Relaxed point defects in ReNb3 (Fm-3m)

Each is one defect in a periodic cell, named by the atoms that it adds and removes. Nearby atoms may have rearranged, and its site needn't be the most stable one. Unless it was free, the lattice is the bulk crystal's, which may come from another functional.

One interstitial H atom (HNb12Re4), relaxed in r2SCAN with the lattice free:
17
Lattice="0.0203 -6.4995 0 0.0203 -6.4995 -6.4978 6.5186 -6.5198 0" pbc="T T T"
Nb 6.512 -16.282 -6.453
Nb 3.263 -13.033 -6.453
Re 6.5 -13.037 -6.453
Re 3.24 -9.773 -6.453
Nb 1.628 -11.424 -4.869
Nb 4.877 -14.636 -4.834
Nb 4.869 -11.396 -4.832
Nb 1.613 -8.135 -4.835
Nb 6.501 -13.028 -3.204
H 1.528 -10.471 -3.204
Nb 3.282 -9.746 -3.204
Re 6.42 -9.738 -3.204
Re 3.235 -6.521 -3.204
Nb 4.869 -11.396 -1.576
Nb 1.613 -8.135 -1.573
Nb 4.857 -8.137 -1.574
Nb 1.607 -4.924 -1.539
